Relaxed point defects in BaW2TeO9 (Pnma)

Each is one defect in a periodic cell, named by the atoms that it adds and removes. Nearby atoms may have rearranged, and its site needn't be the most stable one. Unless it was free, the lattice is the bulk crystal's, which may come from another functional.

One interstitial Te atom (Ba8O72Te9W16, charge +6), loosely relaxed in r2SCAN:
105
Lattice="0 11.188 0 0 5.594 -9.883 -14.0329 0 0" pbc="T T T"
O -10.259 14.013 -9.58
O -10.186 5.543 -9.496
Ba -12.58 6.798 -9.51
W -4.808 6.962 -9.391
O -7.801 9.816 -9.358
O -10.152 11.096 -9.44
Ba -12.51 12.575 -9.386
W -4.78 12.57 -9.384
O -10.213 8.539 -9.303
O -7.888 15.337 -9.267
O -13.171 15.27 -8.996
O -12.53 9.743 -8.689
O -0.817 11.005 -8.252
O -5.671 5.608 -8.206
O -5.675 13.98 -8.22
O -1.076 5.587 -8.114
Te -8.755 6.936 -8.091
O -0.805 8.324 -8.125
O -5.782 8.363 -8.138
O -5.778 11.209 -8.14
O -3.397 7.248 -8.029
Te -8.854 12.612 -7.919
O -3.496 12.44 -7.833
O -1.227 14.128 -7.824
Te -10.976 9.28 -7.632
W -6.705 15.358 -7.595
W -6.727 9.786 -7.524
W -13.656 4.194 -7.292
O -10.501 7.217 -7.224
W -13.93 9.948 -7.154
Te -1.752 7.017 -7.12
O -10.557 12.585 -7.106
O -8.215 8.454 -7.023
O -8.11 5.58 -6.924
O -8.202 11.134 -6.902
O -12.724 5.665 -6.785
O -8.06 13.996 -6.848
Te -2.007 12.803 -6.748
O -12.517 8.459 -6.64
O -12.751 14.013 -6.589
O -12.858 11.206 -6.466
O -6.124 4.202 -5.92
O -6.203 9.773 -5.834
O -1.007 9.659 -5.72
O -0.842 4.407 -5.634
Ba -5.499 6.986 -5.526
O -2.992 13.996 -5.547
W -11.687 6.895 -5.384
W -11.579 12.618 -5.367
Ba -5.507 12.587 -5.431
O -3.3 5.472 -5.255
O -3.333 8.403 -5.157
O -3.294 11.097 -5.242
O -10.758 5.515 -4.872
O -10.777 11.204 -4.691
O -10.682 2.716 -4.612
O -10.762 8.196 -4.618
W -2.25 4.296 -4.532
Ba -8.524 4.201 -4.382
W -2.521 9.751 -4.423
O -13.136 6.844 -4.298
Ba -8.579 9.783 -4.338
O -13.045 12.65 -4.242
O -7.77 6.919 -3.986
O -7.812 12.675 -3.936
O -1.265 11.14 -3.46
O -1.251 2.782 -3.429
O -1.344 5.565 -3.309
O -1.274 8.388 -3.346
Te -12.216 9.739 -3.004
O -3.451 4.013 -2.882
Te -12.27 4.147 -2.881
O -5.912 8.363 -2.937
O -5.909 11.241 -2.947
O -3.518 9.804 -2.754
W -0.362 12.535 -2.771
O -5.85 5.574 -2.692
O -6.034 2.907 -2.641
W -0.361 7.004 -2.647
W -7.314 7.038 -2.281
W -7.441 1.379 -2.203
O -10.579 9.792 -2.084
O -10.623 4.192 -1.967
O -12.945 8.282 -1.989
O -13.023 11.116 -1.979
O -13.038 2.765 -1.854
O -13.079 5.528 -1.86
Te -5.22 9.828 -1.914
Te -4.938 4.185 -1.834
O -8.362 5.575 -1.697
O -8.362 8.358 -1.72
O -8.35 11.097 -1.734
O -8.521 2.677 -1.544
O -0.996 1.339 -1.101
O -0.993 7.002 -1
Ba -1.512 4.075 -0.658
Ba -1.583 9.779 -0.564
O -6.307 1.29 -0.531
O -4.241 2.929 -0.538
W -9.257 4.328 -0.546
O -4.18 5.443 -0.539
O -6.272 7.078 -0.522
W -9.43 9.765 -0.443
O -3.859 11.374 -0.375
O -3.804 8.159 -0.321

One interstitial Te atom (Ba8O72Te9W16, charge +4), loosely relaxed in r2SCAN:
105
Lattice="0 11.188 0 0 5.594 -9.883 -14.0329 0 0" pbc="T T T"
O -10.275 5.535 -9.586
O -10.336 14.002 -9.647
Ba -12.62 6.784 -9.477
W -4.676 7.046 -9.453
O -10.165 11.071 -9.496
O -10.242 8.531 -9.353
W -4.649 12.528 -9.43
Ba -12.531 12.572 -9.364
O -7.819 9.798 -9.327
O -8.01 15.326 -9.194
O -13.225 15.268 -8.957
O -12.586 9.769 -8.723
O -5.803 13.955 -8.256
O -5.801 5.605 -8.237
O -5.705 8.381 -8.183
O -0.851 11.018 -8.207
O -5.734 11.199 -8.169
Te -8.754 6.914 -8.061
O -0.892 8.329 -8.088
O -1.09 5.574 -8.022
Te -8.857 12.62 -7.889
O -3.476 6.998 -7.829
O -1.23 14.108 -7.781
Te -10.993 9.314 -7.727
O -3.572 12.628 -7.694
W -6.679 9.787 -7.57
W -6.715 15.362 -7.624
W -13.676 4.185 -7.237
O -10.518 7.234 -7.235
W -13.977 9.933 -7.133
O -10.591 12.51 -7.115
Te -1.783 7.001 -7.029
O -8.156 8.409 -7.026
O -8.191 5.572 -6.868
O -8.18 11.12 -6.926
O -12.716 5.646 -6.755
O -8.134 13.962 -6.776
O -12.547 8.458 -6.7
Te -2.03 12.81 -6.687
O -12.749 13.984 -6.588
O -12.889 11.179 -6.44
O -6.141 4.188 -5.933
O -6.189 9.766 -5.865
O -1.049 9.679 -5.699
O -0.815 4.339 -5.566
Ba -5.514 6.938 -5.584
Ba -5.553 12.629 -5.464
W -11.691 6.928 -5.405
W -11.598 12.609 -5.374
O -2.982 13.991 -5.449
O -3.231 5.511 -5.294
O -3.334 11.102 -5.18
O -3.367 8.413 -5.091
O -10.753 5.57 -4.851
O -10.679 2.715 -4.662
O -10.809 11.198 -4.663
O -10.794 8.254 -4.65
W -2.285 4.306 -4.476
Ba -8.506 4.209 -4.398
Ba -8.569 9.789 -4.375
W -2.56 9.763 -4.355
O -13.149 6.879 -4.324
O -13.06 12.675 -4.237
O -7.883 7.047 -3.991
O -7.931 12.522 -3.948
O -1.257 11.149 -3.437
O -1.26 2.792 -3.327
O -1.347 5.586 -3.27
O -1.265 8.404 -3.326
O -5.95 5.593 -3.109
O -6.069 2.831 -3.027
O -3.566 4.061 -2.975
Te -12.19 9.753 -3.04
Te -12.26 4.139 -2.882
O -5.873 8.369 -2.9
O -5.862 11.26 -2.908
O -3.529 9.812 -2.691
W -0.348 12.537 -2.73
W -0.336 7.026 -2.639
W -7.399 1.355 -2.255
W -7.24 7.09 -2.341
O -10.52 9.776 -2.177
Te -5.216 4.205 -2.053
O -10.591 4.181 -2.025
O -12.895 8.279 -2.011
O -12.957 11.134 -1.988
O -13.051 5.54 -1.875
O -13.013 2.763 -1.833
Te -5.212 9.868 -1.782
O -8.307 5.552 -1.717
O -8.447 2.709 -1.59
O -8.285 8.347 -1.629
O -8.269 11.095 -1.649
O -0.957 1.29 -1.055
O -0.942 7.049 -0.981
Ba -1.526 4.109 -0.67
O -6.109 6.819 -0.665
O -6.177 1.498 -0.626
W -9.205 4.342 -0.601
W -9.46 9.755 -0.457
Ba -1.627 9.779 -0.486
O -3.937 11.221 -0.388
O -3.783 2.737 -0.343
O -3.892 8.334 -0.332
O -3.693 5.638 -0.226

One interstitial Te atom (Ba8O72Te9W16, charge +7, atomic moments summing to 0.8 μB), loosely relaxed in r2SCAN:
105
Lattice="0 11.188 0 0 5.594 -9.883 -14.0329 0 0" pbc="T T T"
O -10.219 5.465 -9.478
Ba -12.586 6.818 -9.49
W -4.809 6.976 -9.408
O -7.714 9.769 -9.393
Ba -12.509 12.578 -9.41
W -4.757 12.557 -9.416
O -10.021 13.908 -9.408
O -10.176 8.614 -9.269
O -9.954 11.197 -9.334
O -7.824 15.438 -9.338
O -13.137 15.266 -8.988
O -12.482 9.78 -8.659
O -0.781 11.008 -8.269
O -5.655 13.981 -8.256
O -5.642 5.603 -8.197
O -1.048 5.59 -8.109
Te -8.745 6.947 -8.057
O -3.365 7.237 -8.095
O -0.782 8.33 -8.125
O -5.745 8.352 -8.109
O -5.717 11.192 -8.147
Te -8.993 12.581 -8.027
O -3.464 12.46 -7.891
O -1.195 14.13 -7.828
Te -10.961 9.295 -7.577
W -6.677 15.353 -7.64
W -6.688 9.794 -7.54
W -13.634 4.194 -7.286
O -10.496 7.235 -7.209
Te -1.743 7.022 -7.135
W -13.926 9.955 -7.143
O -10.607 12.537 -7.115
O -8.131 14.007 -7.054
O -8.181 8.45 -7.011
O -8.205 11.138 -7.043
O -8.084 5.585 -6.922
O -12.71 5.674 -6.779
Te -1.993 12.805 -6.765
O -12.516 8.469 -6.62
O -12.732 14.019 -6.57
O -12.876 11.21 -6.419
O -6.177 4.129 -5.941
O -6.235 9.819 -5.829
O -1.03 9.666 -5.733
O -0.825 4.4 -5.631
O -2.98 13.987 -5.575
Ba -5.496 6.966 -5.525
W -11.709 6.889 -5.361
Ba -5.489 12.59 -5.431
O -3.293 5.461 -5.294
O -3.294 11.116 -5.259
W -11.598 12.619 -5.329
O -3.366 8.425 -5.172
O -10.761 5.52 -4.861
O -10.666 2.714 -4.612
O -10.788 8.196 -4.588
O -10.79 11.205 -4.641
W -2.247 4.293 -4.55
Ba -8.53 4.214 -4.415
Ba -8.598 9.755 -4.355
W -2.54 9.762 -4.436
O -13.153 6.824 -4.275
O -13.039 12.676 -4.206
O -7.779 6.918 -3.989
O -7.83 12.67 -3.935
O -1.266 11.138 -3.456
O -1.259 2.779 -3.42
O -1.313 8.383 -3.365
O -1.382 5.558 -3.313
Te -12.236 9.728 -2.974
O -3.48 3.977 -2.927
O -5.896 8.348 -2.924
O -5.958 11.24 -2.908
Te -12.279 4.162 -2.824
O -3.54 9.835 -2.767
O -5.855 5.571 -2.722
W -0.383 12.535 -2.749
O -6.072 2.906 -2.641
W -0.413 7.006 -2.647
W -7.292 7.046 -2.295
W -7.448 1.366 -2.21
O -13.006 8.28 -1.979
O -10.637 9.659 -1.959
O -13.023 11.123 -1.963
Te -4.946 4.18 -1.866
Te -5.214 9.825 -1.889
O -13.053 2.769 -1.821
O -10.672 4.283 -1.824
O -13.14 5.525 -1.832
O -8.345 5.566 -1.694
O -8.343 8.365 -1.729
O -8.424 11.119 -1.732
O -8.544 2.702 -1.557
O -1.021 1.334 -1.084
O -1.056 7.008 -1.006
Ba -1.535 4.076 -0.651
O -4.265 2.93 -0.559
W -9.181 4.298 -0.553
O -4.173 5.438 -0.583
O -6.346 1.305 -0.509
O -6.287 7.043 -0.509
Ba -1.591 9.785 -0.545
O -3.828 8.16 -0.389
W -9.386 9.766 -0.436
O -3.906 11.371 -0.425

O in place of one Ba atom (Ba7O73Te8W16, charge +2), loosely relaxed in r2SCAN:
104
Lattice="0 11.188 0 0 5.594 -9.883 -14.0329 0 0" pbc="T T T"
O -10.267 11.136 -9.657
O -10.279 14.048 -9.64
O -10.197 5.535 -9.491
O -10.219 8.46 -9.482
W -4.578 6.999 -9.418
Ba -12.41 12.584 -9.38
W -4.556 12.591 -9.424
O -7.918 9.839 -9.13
O -7.912 15.317 -9.132
O -13.163 9.878 -8.971
O -13.169 15.304 -8.975
O -5.72 5.626 -8.203
O -5.704 8.384 -8.209
O -5.716 11.214 -8.2
O -5.693 13.984 -8.204
O -1.148 5.503 -7.856
O -1.14 8.482 -7.861
O -1.139 11.16 -7.909
O -1.144 14.017 -7.912
Te -8.874 6.992 -7.785
O -3.489 6.999 -7.68
Te -8.813 12.586 -7.749
O -3.514 12.586 -7.673
W -6.626 9.789 -7.587
W -6.623 15.395 -7.587
W -13.808 4.184 -7.358
W -13.815 9.791 -7.36
O -8.085 5.568 -6.818
Te -1.863 6.986 -6.795
O -8.062 8.397 -6.809
O -8.065 11.182 -6.752
Te -1.865 12.589 -6.826
O -12.751 5.62 -6.658
O -12.747 8.37 -6.653
O -12.769 11.229 -6.681
O -10.429 12.593 -6.719
O -12.768 13.951 -6.688
O -8.039 13.971 -6.749
O -10.367 6.993 -6.583
O -6.08 4.212 -5.883
O -6.08 9.782 -5.884
W -12 6.99 -5.606
O -0.788 4.164 -5.488
Ba -5.45 6.996 -5.485
O -0.792 9.823 -5.49
W -11.943 12.575 -5.489
Ba -5.485 12.59 -5.493
O -3.1 5.567 -5.318
O -3.11 8.418 -5.298
O -3.182 11.129 -5.294
O -3.177 14.045 -5.294
O -11.229 2.861 -4.493
W -2.336 4.185 -4.494
O -11.214 5.5 -4.464
O -13.4 6.992 -4.473
O -11.21 8.485 -4.466
W -2.34 9.803 -4.492
O -11.221 11.128 -4.487
O -13.446 12.587 -4.498
Ba -8.447 4.227 -4.377
Ba -8.44 9.757 -4.372
O -7.902 6.992 -3.948
O -7.954 12.586 -3.912
O -1.31 2.803 -3.238
Te -11.888 4.239 -3.162
O -1.325 5.597 -3.196
O -1.316 8.399 -3.19
Te -11.885 9.731 -3.156
O -1.314 11.194 -3.24
O -5.929 2.804 -3.054
O -5.87 5.613 -3.066
O -5.892 8.397 -3.069
O -5.904 11.205 -3.051
O -3.492 4.193 -2.855
O -3.488 9.795 -2.846
W -0.324 6.994 -2.692
W -0.316 12.589 -2.706
O -12.889 2.895 -2.367
O -12.897 11.07 -2.376
W -7.308 6.988 -2.252
W -7.32 1.396 -2.242
O -10.321 4.135 -2.235
O -12.81 5.589 -2.239
O -12.796 8.375 -2.232
O -10.318 9.844 -2.232
Te -5.177 4.203 -2.015
Te -5.176 9.792 -2.013
O -8.224 2.792 -1.558
O -8.193 5.565 -1.625
O -8.213 8.395 -1.614
O -8.204 11.167 -1.571
O -1.438 1.408 -1.015
O -0.621 6.989 -0.934
O -14.018 1.371 -0.787
O -6.018 1.406 -0.678
O -5.999 7 -0.688
Ba -1.502 4.163 -0.625
Ba -1.502 9.836 -0.621
W -9.366 4.155 -0.381
W -9.36 9.822 -0.38
O -3.721 2.76 -0.244
O -3.681 5.646 -0.236
O -3.67 8.337 -0.243
O -3.73 11.226 -0.232

O in place of one Ba atom (Ba7O73Te8W16, charge +4), loosely relaxed in r2SCAN:
104
Lattice="0 11.188 0 0 5.594 -9.883 -14.0329 0 0" pbc="T T T"
O -10.313 10.916 -9.592
O -10.33 14.267 -9.586
W -4.546 6.994 -9.461
Ba -12.428 12.584 -9.365
W -4.58 12.591 -9.428
O -9.789 5.727 -9.305
O -9.809 8.272 -9.282
O -7.777 9.989 -9.256
O -7.786 15.166 -9.253
O -13.11 9.838 -8.953
O -13.097 15.316 -8.94
O -5.637 5.588 -8.243
O -5.635 8.388 -8.229
O -5.64 11.187 -8.125
O -5.644 13.982 -8.12
Te -9.121 6.992 -8.004
O -1.06 11.192 -7.94
O -1.068 13.989 -7.94
O -1.119 5.475 -7.84
O -1.155 8.539 -7.814
O -3.443 6.985 -7.742
Te -8.853 12.585 -7.685
O -3.463 12.585 -7.745
W -6.588 9.759 -7.609
W -6.593 15.414 -7.613
W -13.811 4.252 -7.359
W -13.774 9.782 -7.348
O -8.119 5.639 -7.172
O -8.117 8.34 -7.169
Te -1.824 12.593 -6.872
O -8.033 11.162 -6.784
O -8.032 14 -6.775
O -10.434 6.989 -6.712
Te -1.882 7.042 -6.744
O -12.73 11.217 -6.668
O -12.749 13.9 -6.669
O -12.729 5.589 -6.591
O -12.754 8.357 -6.604
O -10.377 12.577 -6.569
O -6.191 4.335 -5.878
O -6.189 9.653 -5.873
O -0.775 4.119 -5.472
W -12.002 7 -5.519
Ba -5.403 6.993 -5.458
O -0.77 9.875 -5.462
W -12.025 12.622 -5.49
Ba -5.451 12.59 -5.514
O -3.018 8.394 -5.391
O -3.044 5.599 -5.339
O -3.205 11.098 -5.289
O -3.203 14.078 -5.295
W -2.326 4.184 -4.496
O -13.425 6.982 -4.469
W -2.318 9.813 -4.494
O -11.267 11.093 -4.45
O -13.499 12.586 -4.474
O -11.257 2.875 -4.433
Ba -8.529 4.176 -4.417
O -11.188 5.518 -4.409
O -11.192 8.449 -4.413
Ba -8.541 9.798 -4.431
O -7.961 6.988 -3.923
O -7.932 12.58 -3.95
O -1.38 2.79 -3.21
O -1.31 5.585 -3.165
O -1.324 8.385 -3.18
O -1.388 11.186 -3.206
O -5.909 2.796 -3.057
Te -11.913 4.223 -3.12
Te -11.914 9.787 -3.135
O -5.975 5.617 -2.989
O -6.018 8.401 -2.996
O -5.864 11.226 -3.047
O -3.541 4.277 -2.89
O -3.554 9.671 -2.913
W -0.333 6.993 -2.652
W -0.375 12.586 -2.663
W -7.267 1.392 -2.295
O -12.982 2.927 -2.338
W -7.332 6.988 -2.254
O -12.982 11.074 -2.332
O -12.795 5.613 -2.207
O -12.809 8.395 -2.232
O -10.376 4.021 -2.133
O -10.377 9.965 -2.139
Te -5.17 4.19 -1.985
Te -5.171 9.8 -1.988
O -8.196 2.796 -1.606
O -8.322 5.577 -1.602
O -8.351 8.374 -1.588
O -8.166 11.15 -1.622
O -1.48 1.392 -0.971
O -0.643 7 -0.9
O -6.046 1.41 -0.65
O -0.03 1.413 -0.742
Ba -1.5 4.167 -0.596
O -6.112 7.003 -0.612
Ba -1.496 9.814 -0.605
W -9.211 4.186 -0.435
W -9.215 9.786 -0.44
O -3.742 11.231 -0.353
O -3.738 2.765 -0.327
O -3.751 5.654 -0.306
O -3.744 8.342 -0.296

O in place of one Ba atom (Ba7O73Te8W16, charge -2), loosely relaxed in r2SCAN:
104
Lattice="0 11.188 0 0 5.594 -9.883 -14.0329 0 0" pbc="T T T"
O -10.295 11.144 -9.685
O -10.3 14.027 -9.686
O -10.178 5.53 -9.586
O -10.18 8.454 -9.521
W -4.574 7.005 -9.356
O -7.909 9.883 -9.255
Ba -12.514 12.609 -9.269
W -4.662 12.582 -9.349
O -7.914 15.28 -9.255
O -13.156 9.862 -8.91
O -13.182 15.344 -8.941
O -5.767 5.597 -8.211
O -5.778 8.362 -8.191
O -5.789 11.19 -8.154
O -5.801 13.958 -8.154
Te -8.936 6.988 -8.046
O -1.166 11.185 -7.98
O -1.153 13.979 -8
O -1.191 5.538 -7.923
O -1.184 8.467 -7.885
Te -8.861 12.581 -7.877
O -3.538 6.988 -7.611
W -6.751 9.751 -7.585
O -3.573 12.581 -7.638
W -6.755 15.41 -7.6
W -13.716 4.238 -7.264
W -13.718 9.763 -7.247
O -10.56 6.962 -7.141
O -10.587 12.573 -7.149
O -8.214 5.548 -6.968
O -8.223 8.429 -6.97
Te -1.798 6.981 -6.861
Te -1.825 12.592 -6.915
O -8.171 11.176 -6.811
O -8.176 13.983 -6.81
O -12.79 13.976 -6.652
O -12.79 5.599 -6.563
O -12.83 11.229 -6.61
O -12.78 8.417 -6.543
O -6.216 4.234 -5.89
O -6.206 9.737 -5.881
O -0.92 4.131 -5.636
O -0.925 9.893 -5.56
W -11.581 6.981 -5.474
Ba -5.386 6.953 -5.461
Ba -5.5 12.59 -5.522
W -11.709 12.606 -5.434
O -3.215 8.488 -5.162
O -3.131 5.547 -5.077
O -3.299 14.049 -5.146
O -3.272 11.183 -5.05
O -10.68 8.32 -4.767
O -10.794 2.751 -4.736
O -10.736 5.637 -4.713
O -10.826 11.251 -4.715
W -2.297 4.108 -4.425
Ba -8.547 4.182 -4.378
Ba -8.528 9.808 -4.381
W -2.347 9.83 -4.421
O -13.152 12.656 -4.294
O -13.008 7.024 -4.244
O -7.766 6.992 -4.021
O -7.824 12.591 -3.96
O -1.176 2.794 -3.348
O -1.205 8.394 -3.278
O -1.124 5.569 -3.248
O -1.141 11.161 -3.171
Te -12.116 9.759 -3.052
O -5.833 2.794 -3.032
Te -12.186 4.216 -2.952
O -5.806 5.611 -3.001
O -5.804 8.374 -2.998
O -5.825 11.197 -3.033
O -3.395 4.188 -2.674
W -0.218 7.013 -2.67
O -3.401 9.777 -2.667
W -0.186 12.57 -2.569
W -7.26 1.399 -2.261
W -7.277 6.978 -2.297
O -10.459 4.105 -2.191
O -10.4 9.786 -2.244
O -12.668 11.28 -2.131
Te -5.119 4.185 -1.951
O -12.951 2.843 -1.906
O -12.796 5.647 -1.877
O -12.862 8.439 -1.892
Te -5.136 9.8 -1.947
O -8.253 5.573 -1.736
O -8.227 8.389 -1.716
O -8.191 11.173 -1.651
O -8.212 2.796 -1.639
O -1.468 1.718 -1.117
O -0.78 7.012 -0.964
O -0.283 0.962 -0.671
O -6.004 1.407 -0.666
O -6.108 6.975 -0.631
W -9.41 4.19 -0.466
Ba -1.457 4.314 -0.534
Ba -1.491 9.713 -0.536
W -9.407 9.775 -0.492
O -3.772 5.654 -0.187
O -3.797 8.345 -0.176
O -3.691 11.257 -0.174
O -3.722 2.787 -0.134

O in place of one Ba atom (Ba7O73Te8W16, charge +3, atomic moments summing to 0.9 μB), loosely relaxed in r2SCAN:
104
Lattice="0 11.188 0 0 5.594 -9.883 -14.0329 0 0" pbc="T T T"
O -10.356 14.245 -9.675
O -10.256 10.963 -9.59
O -9.834 5.722 -9.41
W -4.521 6.994 -9.424
O -9.776 8.262 -9.447
W -4.649 12.602 -9.377
O -7.75 9.977 -9.329
Ba -12.472 12.528 -9.283
O -7.832 15.163 -9.287
O -13.167 9.773 -8.924
O -13.119 15.29 -8.897
O -5.724 5.593 -8.244
O -5.622 8.409 -8.247
Te -9.19 7.012 -8.115
O -5.684 11.204 -8.109
O -5.748 13.989 -8.088
O -1.145 11.208 -8.003
O -1.097 5.544 -7.853
O -1.078 13.996 -7.919
O -1.288 8.553 -7.827
Te -8.847 12.57 -7.817
O -3.5 6.921 -7.673
O -3.523 12.636 -7.706
W -6.633 9.748 -7.648
W -6.706 15.433 -7.615
W -13.807 4.299 -7.304
O -8.134 8.317 -7.268
W -13.775 9.757 -7.286
O -8.267 5.637 -7.224
O -10.646 7.247 -7.05
O -10.536 12.393 -6.969
Te -1.83 12.575 -6.899
Te -1.875 7.08 -6.763
O -8.103 11.147 -6.848
O -8.182 14.003 -6.799
O -12.855 11.231 -6.68
O -12.692 5.563 -6.568
O -12.734 13.958 -6.575
O -12.904 8.396 -6.49
O -6.312 4.358 -5.879
O -6.26 9.632 -5.904
W -11.875 12.654 -5.553
O -0.835 4.143 -5.514
W -11.807 6.932 -5.473
Ba -5.414 6.983 -5.472
O -0.894 9.974 -5.485
Ba -5.477 12.621 -5.534
O -3.11 8.446 -5.356
O -3.104 5.605 -5.199
O -3.256 14.094 -5.194
O -3.32 11.139 -5.14
O -10.684 5.822 -4.732
O -10.837 13.7 -4.616
Ba -8.533 9.821 -4.459
W -2.384 9.83 -4.464
O -11.272 11.021 -4.538
Ba -8.582 4.118 -4.354
W -2.333 4.189 -4.446
O -11.115 8.474 -4.435
O -13.385 12.674 -4.385
O -13.185 6.777 -4.322
O -7.866 7.016 -3.972
O -7.838 12.543 -3.984
O -1.241 8.378 -3.287
O -1.291 2.805 -3.209
Te -11.877 9.779 -3.198
O -5.824 2.79 -3.066
O -1.225 5.577 -3.147
O -1.355 11.213 -3.148
O -5.909 5.625 -2.952
O -5.943 8.395 -2.961
O -5.785 11.221 -3.05
Te -12.163 4.199 -2.877
O -3.462 4.274 -2.76
O -3.479 9.638 -2.776
W -0.255 12.581 -2.75
W -0.271 7.016 -2.662
W -7.21 1.394 -2.313
W -7.297 6.998 -2.286
O -12.749 8.399 -2.26
O -12.902 11.06 -2.347
O -10.333 9.982 -2.205
O -12.978 2.777 -1.961
O -10.473 3.995 -2.049
Te -5.142 4.178 -1.955
Te -5.147 9.813 -1.945
O -12.83 5.623 -1.845
O -8.145 2.82 -1.702
O -8.333 5.582 -1.691
O -8.335 8.376 -1.645
O -8.113 11.159 -1.64
O -1.409 1.473 -0.886
O -0.697 7.11 -0.924
O -0.132 1.095 -0.675
O -5.991 1.417 -0.664
O -6.165 7.005 -0.582
Ba -1.526 9.676 -0.562
W -9.224 4.222 -0.507
Ba -1.507 4.329 -0.548
W -9.244 9.779 -0.503
O -3.662 2.747 -0.257
O -3.799 5.681 -0.26
O -3.682 11.233 -0.288
O -3.824 8.369 -0.237

O in place of one Ba atom (Ba7O73Te8W16, charge +1, atomic moments summing to 0.9 μB), loosely relaxed in r2SCAN:
104
Lattice="0 11.188 0 0 5.594 -9.883 -14.0329 0 0" pbc="T T T"
O -10.314 11.14 -9.709
O -10.249 14.034 -9.634
O -10.173 5.531 -9.493
O -10.227 8.458 -9.531
W -4.557 7.001 -9.393
W -4.64 12.578 -9.381
Ba -12.459 12.637 -9.328
O -7.949 9.87 -9.184
O -7.874 15.32 -9.218
O -13.206 15.355 -8.966
O -13.153 9.882 -8.926
O -5.711 5.632 -8.205
O -5.758 8.401 -8.216
O -5.712 13.988 -8.189
O -5.819 11.222 -8.146
O -1.192 13.987 -8
O -1.263 5.477 -7.864
Te -8.9 6.962 -7.947
O -1.1 8.431 -7.858
O -1.092 11.177 -7.927
Te -8.814 12.6 -7.852
O -3.548 12.538 -7.666
O -3.52 7.072 -7.633
W -6.735 9.766 -7.58
W -6.659 15.415 -7.612
W -13.775 4.225 -7.311
W -13.779 9.715 -7.304
O -10.53 12.784 -7.015
O -8.123 5.556 -6.908
O -10.482 6.79 -6.924
O -8.199 8.401 -6.892
Te -1.843 12.601 -6.895
Te -1.86 6.939 -6.797
O -8.208 11.179 -6.781
O -8.073 13.974 -6.809
O -12.868 13.932 -6.701
O -12.849 5.582 -6.586
O -12.672 8.42 -6.607
O -12.716 11.201 -6.612
O -6.13 4.227 -5.9
O -6.211 9.757 -5.871
W -11.817 12.531 -5.585
O -0.887 4.064 -5.509
Ba -5.454 7.013 -5.483
W -11.759 7.05 -5.521
O -0.838 9.836 -5.539
Ba -5.511 12.566 -5.516
O -3.18 5.495 -5.322
O -3.126 8.397 -5.159
O -3.251 11.094 -5.215
O -3.267 13.982 -5.13
O -10.761 8.191 -4.653
O -10.798 11.454 -4.673
O -11.23 2.949 -4.586
W -2.383 4.156 -4.469
O -11.117 5.489 -4.492
Ba -8.431 4.229 -4.425
O -13.22 7.136 -4.4
W -2.335 9.815 -4.45
O -13.334 12.48 -4.415
Ba -8.53 9.79 -4.343
O -7.831 6.982 -3.995
O -7.903 12.621 -3.932
O -1.294 5.63 -3.314
Te -11.845 4.201 -3.236
O -1.22 8.43 -3.17
O -1.257 11.202 -3.245
O -5.879 2.804 -3.056
O -1.25 2.803 -3.149
O -5.871 11.205 -3.052
O -5.842 5.618 -3.029
O -5.85 8.392 -3.027
Te -12.149 9.768 -2.941
O -3.452 4.241 -2.757
O -3.439 9.802 -2.751
W -0.189 12.59 -2.771
W -0.269 6.973 -2.728
O -12.771 2.851 -2.37
W -7.288 1.401 -2.255
O -10.283 4.126 -2.284
O -12.805 5.522 -2.311
W -7.306 6.998 -2.278
O -10.451 9.873 -2.155
Te -5.168 4.197 -1.982
Te -5.158 9.806 -1.987
O -12.95 11.183 -1.974
O -12.814 8.326 -1.929
O -8.214 5.583 -1.67
O -8.254 8.406 -1.697
O -8.188 2.793 -1.563
O -8.208 11.175 -1.622
O -0.668 6.868 -0.978
O -1.368 1.322 -0.913
O -5.98 1.393 -0.682
O -0.096 1.697 -0.693
Ba -1.537 4.309 -0.576
O -6.084 7.006 -0.645
Ba -1.515 9.663 -0.573
W -9.394 4.172 -0.43
W -9.382 9.811 -0.425
O -3.67 2.746 -0.221
O -3.796 5.607 -0.199
O -3.734 8.295 -0.233
O -3.672 11.234 -0.166
